Relaxed structures from a DFT study of the reaction Te (adatom) + Sb (top layer) → Te (top layer) + Sb (adatom) (incorporation of an adatom) on clean Si(001)-2×1, with its top layer of Sb

They can include metastable forms and reference structures, such as a clean host or a free molecule. Learned potentials proposed many of the starting structures, and made any amorphous part.

A slab (H32Sb16Si96Te), relaxed in r2SCAN+rVV10 with the first 64 atoms held:
145
Lattice="15.3748 0 0 0 15.3748 0 0 0 25" pbc="T T F"
H 1.922 0.789 6
H 5.766 0.789 6
H 9.609 0.789 6
H 13.453 0.789 6
H 1.922 3.055 6
H 5.766 3.055 6
H 9.609 3.055 6
H 13.453 3.055 6
H 1.922 4.633 6
H 5.766 4.633 6
H 9.609 4.633 6
H 13.453 4.633 6
H 1.922 6.899 6
H 5.766 6.899 6
H 9.609 6.899 6
H 13.453 6.899 6
H 1.922 8.476 6
H 5.766 8.476 6
H 9.609 8.476 6
H 13.453 8.476 6
H 1.922 10.742 6
H 5.766 10.742 6
H 9.609 10.742 6
H 13.453 10.742 6
H 1.922 12.32 6
H 5.766 12.32 6
H 9.609 12.32 6
H 13.453 12.32 6
H 1.922 14.586 6
H 5.766 14.586 6
H 9.609 14.586 6
H 13.453 14.586 6
Si 1.922 1.922 6.968
Si 5.766 1.922 6.968
Si 9.609 1.922 6.968
Si 13.453 1.922 6.968
Si 1.922 5.766 6.968
Si 5.766 5.766 6.968
Si 9.609 5.766 6.968
Si 13.453 5.766 6.968
Si 1.922 9.609 6.968
Si 5.766 9.609 6.968
Si 9.609 9.609 6.968
Si 13.453 9.609 6.968
Si 1.922 13.453 6.968
Si 5.766 13.453 6.968
Si 9.609 13.453 6.968
Si 13.453 13.453 6.968
Si 0 1.922 8.327
Si 3.844 1.922 8.327
Si 7.687 1.922 8.327
Si 11.531 1.922 8.327
Si 0 5.766 8.327
Si 3.844 5.766 8.327
Si 7.687 5.766 8.327
Si 11.531 5.766 8.327
Si 0 9.609 8.327
Si 3.844 9.609 8.327
Si 7.687 9.609 8.327
Si 11.531 9.609 8.327
Si 0 13.453 8.327
Si 3.844 13.453 8.327
Si 7.687 13.453 8.327
Si 11.531 13.453 8.327
Si 3.846 0 9.685
Si 11.542 0.003 9.697
Si 15.361 0.004 9.696
Si 3.86 3.838 9.675
Si 7.66 3.839 9.68
Si 11.545 3.844 9.687
Si 15.352 3.84 9.676
Si 3.85 7.696 9.664
Si 7.669 7.698 9.666
Si 11.546 7.685 9.689
Si 15.359 7.683 9.692
Si 3.874 11.536 9.677
Si 7.685 11.522 9.701
Si 11.56 11.527 9.693
Si 15.356 11.533 9.681
Si 7.683 15.371 9.682
Si 9.605 0.022 11.031
Si 1.92 0.055 11.032
Si 9.596 3.843 10.993
Si 1.919 3.853 10.977
Si 1.935 7.677 11.001
Si 5.758 7.737 11.035
Si 9.591 7.667 10.991
Si 1.93 11.547 10.971
Si 9.633 11.481 11.027
Si 5.754 3.83 11.082
Si 13.456 3.833 11.085
Si 13.449 7.689 11.097
Si 5.769 11.547 11.097
Si 13.466 11.533 11.108
Si 5.767 15.33 11.052
Si 13.451 15.354 11.1
Si 1.942 5.743 12.335
Si 9.544 5.754 12.335
Si 1.947 9.622 12.294
Si 9.617 13.434 12.311
Si 1.926 13.472 12.299
Si 5.76 1.851 12.413
Si 1.913 2.001 12.391
Si 9.602 1.967 12.386
Si 5.716 5.822 12.37
Si 9.678 9.533 12.386
Si 13.452 1.9 12.468
Si 13.438 5.756 12.459
Si 5.757 9.631 12.47
Si 13.491 9.615 12.497
Si 13.459 13.445 12.519
Si 5.769 13.454 12.51
Si 3.829 1.94 13.744
Si 7.621 5.739 13.7
Si 11.42 5.713 13.701
Si 0.069 5.817 13.711
Si 3.821 5.771 13.735
Si 0.133 9.633 13.741
Si 3.76 9.614 13.745
Si 7.766 9.613 13.721
Si 3.74 13.472 13.749
Si 7.69 1.927 13.751
Si 11.49 1.897 13.777
Si 0.025 1.971 13.791
Si 11.552 9.498 13.843
Si 7.797 13.439 13.757
Si 11.432 13.408 13.762
Si 0.114 13.477 13.753
Te 7.744 7.67 15.333
Sb 0.448 0.029 15.441
Sb 3.4 0.03 15.428
Sb 8.135 0.005 15.435
Sb 11.035 3.838 15.409
Sb 4.251 3.86 15.416
Sb 7.234 3.857 15.425
Sb 0.289 3.954 15.443
Sb 0.478 7.707 15.414
Sb 3.439 7.686 15.419
Sb 3.416 11.542 15.427
Sb 8.146 11.497 15.443
Sb 0.464 11.55 15.432
Sb 11.087 15.34 15.443
Sb 11.5 7.462 15.534
Sb 11.097 11.475 15.456
Sb 13.293 5.119 16.625

A slab (H32Sb16Si96Te), relaxed in r2SCAN+rVV10 with the first 64 atoms held:
145
Lattice="15.3748 0 0 0 15.3748 0 0 0 25" pbc="T T F"
H 1.922 0.789 6
H 5.766 0.789 6
H 9.609 0.789 6
H 13.453 0.789 6
H 1.922 3.055 6
H 5.766 3.055 6
H 9.609 3.055 6
H 13.453 3.055 6
H 1.922 4.633 6
H 5.766 4.633 6
H 9.609 4.633 6
H 13.453 4.633 6
H 1.922 6.899 6
H 5.766 6.899 6
H 9.609 6.899 6
H 13.453 6.899 6
H 1.922 8.476 6
H 5.766 8.476 6
H 9.609 8.476 6
H 13.453 8.476 6
H 1.922 10.742 6
H 5.766 10.742 6
H 9.609 10.742 6
H 13.453 10.742 6
H 1.922 12.32 6
H 5.766 12.32 6
H 9.609 12.32 6
H 13.453 12.32 6
H 1.922 14.586 6
H 5.766 14.586 6
H 9.609 14.586 6
H 13.453 14.586 6
Si 1.922 1.922 6.968
Si 5.766 1.922 6.968
Si 9.609 1.922 6.968
Si 13.453 1.922 6.968
Si 1.922 5.766 6.968
Si 5.766 5.766 6.968
Si 9.609 5.766 6.968
Si 13.453 5.766 6.968
Si 1.922 9.609 6.968
Si 5.766 9.609 6.968
Si 9.609 9.609 6.968
Si 13.453 9.609 6.968
Si 1.922 13.453 6.968
Si 5.766 13.453 6.968
Si 9.609 13.453 6.968
Si 13.453 13.453 6.968
Si 0 1.922 8.327
Si 3.844 1.922 8.327
Si 7.687 1.922 8.327
Si 11.531 1.922 8.327
Si 0 5.766 8.327
Si 3.844 5.766 8.327
Si 7.687 5.766 8.327
Si 11.531 5.766 8.327
Si 0 9.609 8.327
Si 3.844 9.609 8.327
Si 7.687 9.609 8.327
Si 11.531 9.609 8.327
Si 0 13.453 8.327
Si 3.844 13.453 8.327
Si 7.687 13.453 8.327
Si 11.531 13.453 8.327
Si 3.846 -0.001 9.685
Si 7.684 0.004 9.682
Si 3.873 3.839 9.677
Si 11.559 3.848 9.693
Si 15.355 3.841 9.681
Si 7.684 3.853 9.701
Si 3.851 7.679 9.665
Si 7.669 7.676 9.666
Si 11.546 7.69 9.689
Si 15.359 7.692 9.692
Si 3.861 11.536 9.675
Si 7.66 11.535 9.68
Si 11.545 11.53 9.687
Si 15.353 11.535 9.677
Si 11.543 15.372 9.697
Si 15.361 15.37 9.696
Si 1.929 3.828 10.972
Si 9.632 3.893 11.026
Si 5.758 7.638 11.036
Si 1.935 7.697 11.001
Si 9.591 7.709 10.991
Si 1.92 11.521 10.977
Si 9.596 11.532 10.993
Si 1.92 15.319 11.031
Si 9.605 15.352 11.031
Si 5.768 0.045 11.052
Si 13.451 0.02 11.1
Si 5.768 3.828 11.097
Si 13.464 3.842 11.108
Si 13.449 7.685 11.097
Si 5.755 11.545 11.083
Si 13.456 11.542 11.084
Si 1.926 1.902 12.298
Si 9.616 1.94 12.31
Si 1.944 5.753 12.294
Si 1.944 9.631 12.335
Si 9.546 9.621 12.335
Si 9.676 5.841 12.384
Si 5.718 9.552 12.372
Si 1.913 13.373 12.39
Si 9.604 13.407 12.387
Si 5.761 13.524 12.414
Si 5.768 1.921 12.51
Si 13.459 1.929 12.518
Si 5.756 5.744 12.471
Si 13.488 5.76 12.497
Si 13.439 9.619 12.457
Si 13.452 13.476 12.469
Si 3.739 1.902 13.749
Si 0.131 5.742 13.742
Si 3.758 5.76 13.745
Si 7.766 5.761 13.721
Si 0.069 9.557 13.709
Si 3.822 9.605 13.737
Si 7.624 9.638 13.699
Si 11.422 9.662 13.7
Si 3.83 13.434 13.744
Si 0.114 1.898 13.752
Si 7.797 1.936 13.757
Si 11.432 1.966 13.761
Si 11.547 5.875 13.84
Si 0.026 13.403 13.79
Si 7.691 13.448 13.751
Si 11.491 13.478 13.779
Te 7.752 7.705 15.332
Sb 11.086 0.036 15.443
Sb 0.465 3.824 15.431
Sb 3.416 3.832 15.427
Sb 8.145 3.878 15.444
Sb 0.473 7.669 15.415
Sb 3.435 7.688 15.419
Sb 0.293 11.42 15.442
Sb 4.253 11.516 15.418
Sb 7.236 11.518 15.426
Sb 11.043 11.534 15.412
Sb 0.447 15.346 15.44
Sb 3.398 15.344 15.428
Sb 8.134 15.37 15.435
Sb 11.097 3.898 15.455
Sb 11.492 7.909 15.53
Sb 13.299 10.25 16.628

A slab (H32Sb16Si96Te), relaxed in r2SCAN+rVV10 with the first 64 atoms held:
145
Lattice="15.3748 0 0 0 15.3748 0 0 0 25" pbc="T T F"
H 1.922 0.789 6
H 5.766 0.789 6
H 9.609 0.789 6
H 13.453 0.789 6
H 1.922 3.055 6
H 5.766 3.055 6
H 9.609 3.055 6
H 13.453 3.055 6
H 1.922 4.633 6
H 5.766 4.633 6
H 9.609 4.633 6
H 13.453 4.633 6
H 1.922 6.899 6
H 5.766 6.899 6
H 9.609 6.899 6
H 13.453 6.899 6
H 1.922 8.476 6
H 5.766 8.476 6
H 9.609 8.476 6
H 13.453 8.476 6
H 1.922 10.742 6
H 5.766 10.742 6
H 9.609 10.742 6
H 13.453 10.742 6
H 1.922 12.32 6
H 5.766 12.32 6
H 9.609 12.32 6
H 13.453 12.32 6
H 1.922 14.586 6
H 5.766 14.586 6
H 9.609 14.586 6
H 13.453 14.586 6
Si 1.922 1.922 6.968
Si 5.766 1.922 6.968
Si 9.609 1.922 6.968
Si 13.453 1.922 6.968
Si 1.922 5.766 6.968
Si 5.766 5.766 6.968
Si 9.609 5.766 6.968
Si 13.453 5.766 6.968
Si 1.922 9.609 6.968
Si 5.766 9.609 6.968
Si 9.609 9.609 6.968
Si 13.453 9.609 6.968
Si 1.922 13.453 6.968
Si 5.766 13.453 6.968
Si 9.609 13.453 6.968
Si 13.453 13.453 6.968
Si 0 1.922 8.327
Si 3.844 1.922 8.327
Si 7.687 1.922 8.327
Si 11.531 1.922 8.327
Si 0 5.766 8.327
Si 3.844 5.766 8.327
Si 7.687 5.766 8.327
Si 11.531 5.766 8.327
Si 0 9.609 8.327
Si 3.844 9.609 8.327
Si 7.687 9.609 8.327
Si 11.531 9.609 8.327
Si 0 13.453 8.327
Si 3.844 13.453 8.327
Si 7.687 13.453 8.327
Si 11.531 13.453 8.327
Si 3.855 0.003 9.696
Si 7.671 0.005 9.697
Si 11.529 0.001 9.687
Si 3.85 3.847 9.692
Si 7.678 3.848 9.69
Si 11.535 3.837 9.672
Si 15.353 3.832 9.664
Si 3.848 7.685 9.688
Si 7.673 7.682 9.696
Si 11.543 7.694 9.666
Si 15.355 7.699 9.662
Si 0.016 11.527 9.691
Si 3.864 11.525 9.698
Si 7.681 11.527 9.693
Si 11.557 11.54 9.671
Si 15.367 15.37 9.68
Si 1.916 0.014 11.025
Si 9.602 0.061 11.037
Si 1.894 3.844 10.999
Si 13.446 3.796 11.036
Si 9.617 3.888 11.018
Si 1.896 7.664 10.995
Si 9.626 7.678 11.006
Si 13.45 7.736 11.036
Si 9.634 11.528 11
Si 13.468 11.58 11.05
Si 13.451 15.327 11.049
Si 5.768 3.835 11.083
Si 5.753 7.692 11.089
Si 1.943 11.463 11.051
Si 5.774 11.54 11.101
Si 5.763 15.357 11.104
Si 1.807 5.757 12.342
Si 13.432 5.766 12.3
Si 9.679 9.59 12.338
Si 1.93 13.43 12.311
Si 9.617 13.472 12.303
Si 13.445 1.845 12.404
Si 1.903 1.957 12.378
Si 9.595 2.014 12.402
Si 9.66 5.791 12.405
Si 1.967 9.505 12.425
Si 13.478 9.686 12.403
Si 5.76 1.904 12.471
Si 5.725 5.76 12.454
Si 5.783 9.622 12.481
Si 5.769 13.446 12.522
Si 13.462 13.453 12.503
Si 11.518 1.937 13.74
Si 15.369 1.913 13.748
Si 3.693 5.7 13.678
Si 7.727 5.833 13.717
Si 11.617 5.779 13.74
Si 15.257 5.757 13.718
Si 0.03 9.59 13.742
Si 11.556 9.617 13.744
Si 7.805 9.668 13.71
Si 11.435 13.466 13.749
Si 3.791 1.883 13.77
Si 7.702 2 13.803
Si 0.112 13.438 13.756
Si 3.743 13.401 13.764
Si 7.802 13.481 13.756
Si 3.865 9.491 13.855
Te 8.022 7.758 15.329
Sb 0.441 -0.001 15.432
Sb 8.139 0.042 15.445
Sb 11.091 0.028 15.427
Sb 3.252 3.823 15.373
Sb 11.931 3.849 15.415
Sb 14.92 3.839 15.415
Sb 11.979 7.701 15.421
Sb 14.975 7.676 15.41
Sb 0.45 11.497 15.432
Sb 8.167 11.547 15.439
Sb 11.116 11.532 15.426
Sb 3.396 15.333 15.444
Sb 7.868 3.999 15.485
Sb 3.691 7.44 15.517
Sb 3.403 11.472 15.46
Sb 5.441 5.16 16.638

A slab (H32Sb16Si96Te), relaxed in r2SCAN+rVV10 with the first 64 atoms held:
145
Lattice="15.3748 0 0 0 15.3748 0 0 0 25" pbc="T T F"
H 1.922 0.789 6
H 5.766 0.789 6
H 9.609 0.789 6
H 13.453 0.789 6
H 1.922 3.055 6
H 5.766 3.055 6
H 9.609 3.055 6
H 13.453 3.055 6
H 1.922 4.633 6
H 5.766 4.633 6
H 9.609 4.633 6
H 13.453 4.633 6
H 1.922 6.899 6
H 5.766 6.899 6
H 9.609 6.899 6
H 13.453 6.899 6
H 1.922 8.476 6
H 5.766 8.476 6
H 9.609 8.476 6
H 13.453 8.476 6
H 1.922 10.742 6
H 5.766 10.742 6
H 9.609 10.742 6
H 13.453 10.742 6
H 1.922 12.32 6
H 5.766 12.32 6
H 9.609 12.32 6
H 13.453 12.32 6
H 1.922 14.586 6
H 5.766 14.586 6
H 9.609 14.586 6
H 13.453 14.586 6
Si 1.922 1.922 6.968
Si 5.766 1.922 6.968
Si 9.609 1.922 6.968
Si 13.453 1.922 6.968
Si 1.922 5.766 6.968
Si 5.766 5.766 6.968
Si 9.609 5.766 6.968
Si 13.453 5.766 6.968
Si 1.922 9.609 6.968
Si 5.766 9.609 6.968
Si 9.609 9.609 6.968
Si 13.453 9.609 6.968
Si 1.922 13.453 6.968
Si 5.766 13.453 6.968
Si 9.609 13.453 6.968
Si 13.453 13.453 6.968
Si 0 1.922 8.327
Si 3.844 1.922 8.327
Si 7.687 1.922 8.327
Si 11.531 1.922 8.327
Si 0 5.766 8.327
Si 3.844 5.766 8.327
Si 7.687 5.766 8.327
Si 11.531 5.766 8.327
Si 0 9.609 8.327
Si 3.844 9.609 8.327
Si 7.687 9.609 8.327
Si 11.531 9.609 8.327
Si 0 13.453 8.327
Si 3.844 13.453 8.327
Si 7.687 13.453 8.327
Si 11.531 13.453 8.327
Si 3.874 0 9.687
Si 7.662 0 9.689
Si 11.555 0 9.69
Si 15.342 0 9.686
Si 3.862 3.839 9.673
Si 7.673 3.848 9.692
Si 11.55 3.847 9.691
Si 15.353 3.838 9.672
Si 3.866 7.687 9.68
Si 7.66 7.687 9.684
Si 11.565 7.687 9.685
Si 15.346 7.687 9.682
Si 3.862 11.536 9.673
Si 7.673 11.527 9.692
Si 11.55 11.528 9.691
Si 15.353 11.536 9.672
Si 1.92 0 10.967
Si 9.607 -0.001 10.987
Si 1.92 3.842 10.968
Si 9.612 3.87 11.016
Si 1.92 7.687 10.97
Si 9.612 7.687 10.971
Si 1.92 11.532 10.968
Si 9.612 11.504 11.016
Si 5.768 0 11.121
Si 13.449 -0.001 11.121
Si 5.755 3.819 11.085
Si 13.464 3.824 11.088
Si 5.761 7.687 11.103
Si 13.458 7.688 11.114
Si 5.755 11.556 11.085
Si 13.465 11.55 11.088
Si 1.919 1.921 12.288
Si 9.609 1.929 12.313
Si 1.917 5.764 12.288
Si 1.918 9.611 12.288
Si 9.609 13.444 12.313
Si 1.919 13.454 12.288
Si 9.639 5.815 12.355
Si 9.64 9.559 12.355
Si 5.766 1.923 12.518
Si 13.448 1.924 12.514
Si 5.728 5.735 12.462
Si 13.468 5.732 12.472
Si 5.727 9.64 12.461
Si 13.468 9.644 12.472
Si 5.766 13.452 12.518
Si 13.448 13.451 12.515
Si 0.106 1.923 13.741
Si 3.731 1.922 13.741
Si 7.734 5.693 13.702
Si 0.101 5.761 13.734
Si 3.73 5.761 13.738
Si 0.101 9.614 13.733
Si 3.73 9.613 13.738
Si 7.733 9.682 13.701
Si 0.107 13.452 13.741
Si 3.731 13.452 13.741
Si 7.791 1.949 13.765
Si 11.425 1.945 13.765
Si 11.502 5.767 13.773
Si 11.502 9.606 13.773
Si 7.791 13.424 13.766
Si 11.425 13.426 13.766
Te 7.447 7.688 15.302
Sb 0.443 0 15.425
Sb 3.396 0 15.426
Sb 8.134 -0.001 15.434
Sb 11.085 -0.001 15.429
Sb 0.441 3.846 15.425
Sb 3.394 3.844 15.427
Sb 0.424 7.688 15.417
Sb 3.395 7.687 15.414
Sb 11.906 7.686 15.422
Sb 0.443 11.529 15.425
Sb 3.396 11.531 15.427
Sb 8.153 3.877 15.485
Sb 11.078 3.87 15.47
Sb 8.152 11.496 15.485
Sb 11.076 11.501 15.472
Sb 9.626 7.696 17.036
